Relaxed structures: InP/In0.8125Ga0.1875P on In0.6875Ga0.3125As(001)

Each layer is strained to the substrate's lattice, and an alloy is one quasirandom cell.

Bulk InP, strained in its (001) plane (InP), relaxed in r2SCAN+rVV10:
{"group": "I-4m2", "cell": {"a": 4.207, "c": 5.81}, "sites": [["In", "2d", 0, 0.5, 0.75], ["P", "2b", 0, 0, 0.5]]}

Bulk In0.8125Ga0.1875P, strained in its (001) plane (In0.8125Ga0.1875P), relaxed in r2SCAN+rVV10:
{"group": "C2", "cell": {"a": 11.9, "b": 11.9, "c": 11.26, "beta": 90.0}, "sites": [["Ga", "2a", 0, 0.745, 0], ["Ga", "4c", 0.0005, 0.5025, 0.2471], ["In", "2a", 0, 0.2548, 0], ["In", "2b", 0, 0.2551, 0.5], ["In", "2b", 0, 0.7454, 0.5], ["In", "4c", 0.0002, 0.9974, 0.2473], ["In", "4c", 0.2454, 0.5002, 0.5008], ["In", "4c", 0.2459, 0.4997, 0.9998], ["In", "4c", 0.2479, 0.75, 0.752], ["In", "4c", 0.2481, 0.75, 0.2469], ["P", "4c", 0.1133, 0.6249, 0.8749], ["P", "4c", 0.1191, 0.619, 0.3671], ["P", "4c", 0.1192, 0.3812, 0.1325], ["P", "4c", 0.1195, 0.3822, 0.6358], ["P", "4c", 0.1197, 0.8677, 0.1148], ["P", "4c", 0.1253, 0.1254, 0.8778], ["P", "4c", 0.1257, 0.8745, 0.6223], ["P", "4c", 0.1259, 0.1252, 0.3748]]}

A superlattice of the two layers (5 Ga, 43 In and 48 P atoms), relaxed in r2SCAN:
96
Lattice="8.4146 0 0 0 8.4146 0 0 0 34.3198" pbc="T T T"
In 4.231 4.234 0.747
In 8.389 4.231 0.739
In 4.231 8.39 0.746
In 8.389 8.389 0.697
P 2.1 4.23 2.167
P 6.313 4.211 2.221
P 2.091 8.39 2.153
P 6.323 8.41 2.206
In 2.1 2.1 3.601
In 2.099 6.314 3.646
In 6.314 2.1 3.655
In 6.315 6.314 3.665
P 0.013 2.103 5.09
P 4.194 2.101 5.084
P 0.005 6.311 5.109
P 4.202 6.312 5.102
In 4.203 0.003 6.55
In 4.202 4.203 6.55
In 0.004 0.004 6.552
In 0.004 4.203 6.553
P 2.104 0 8.007
P 6.311 0.001 8
P 2.102 4.206 8.012
P 6.311 4.205 8.004
In 2.101 2.1 9.46
In 6.313 2.1 9.458
In 2.101 6.313 9.463
In 6.313 6.313 9.461
P 0 2.092 10.918
P 4.207 2.1 10.904
P 0.002 6.321 10.926
P 4.206 6.313 10.912
In 0.004 0.004 12.403
In 4.203 0.004 12.365
In 0.004 4.202 12.357
In 4.203 4.202 12.355
P 6.29 0.005 13.836
P 2.103 4.192 13.814
P 6.311 4.201 13.795
P 2.125 0.013 13.854
In 2.125 2.122 15.321
In 6.291 2.122 15.276
In 2.124 6.292 15.265
In 6.29 6.292 15.255
P 8.392 2.09 16.724
P 4.212 6.208 16.747
P 8.41 6.323 16.67
P 4.233 2.209 16.801
Ga 4.229 4.236 18.12
In 8.391 4.23 18.111
In 4.228 8.392 18.119
In 8.385 8.388 18.167
P 2.206 4.212 19.412
P 6.209 4.308 19.507
P 2.122 8.413 19.543
P 6.28 8.304 19.638
In 2.148 2.146 20.914
In 6.27 2.138 20.919
In 2.139 6.27 20.919
Ga 6.264 6.266 20.927
P 8.31 6.293 22.215
P 0.002 2.109 22.294
P 4.302 6.208 22.336
P 4.208 2.206 22.416
Ga 4.23 4.223 23.71
In 8.399 4.221 23.704
In 4.224 8.397 23.721
In 8.394 8.391 23.71
P 2.211 4.221 25.029
P 6.209 4.206 25.06
P 6.3 0.002 25.184
P 2.112 8.408 25.152
In 2.149 2.149 26.561
In 6.272 2.147 26.57
In 2.148 6.271 26.553
In 6.269 6.269 26.561
P 0.003 6.289 27.933
P 8.409 2.126 27.966
P 4.221 2.213 28.099
P 4.207 6.209 28.068
Ga 4.224 4.232 29.428
In 8.399 4.227 29.416
In 4.224 8.4 29.425
In 8.394 8.396 29.375
P 2.206 4.21 30.73
P 2.09 0.003 30.803
P 6.213 4.307 30.81
P 6.32 8.316 30.883
In 2.123 2.126 32.207
In 6.292 2.122 32.204
In 2.12 6.294 32.204
Ga 6.291 6.295 32.195
P 8.306 6.287 33.529
P 8.412 2.123 33.624
P 4.313 6.313 33.568
P 4.21 2.103 33.665
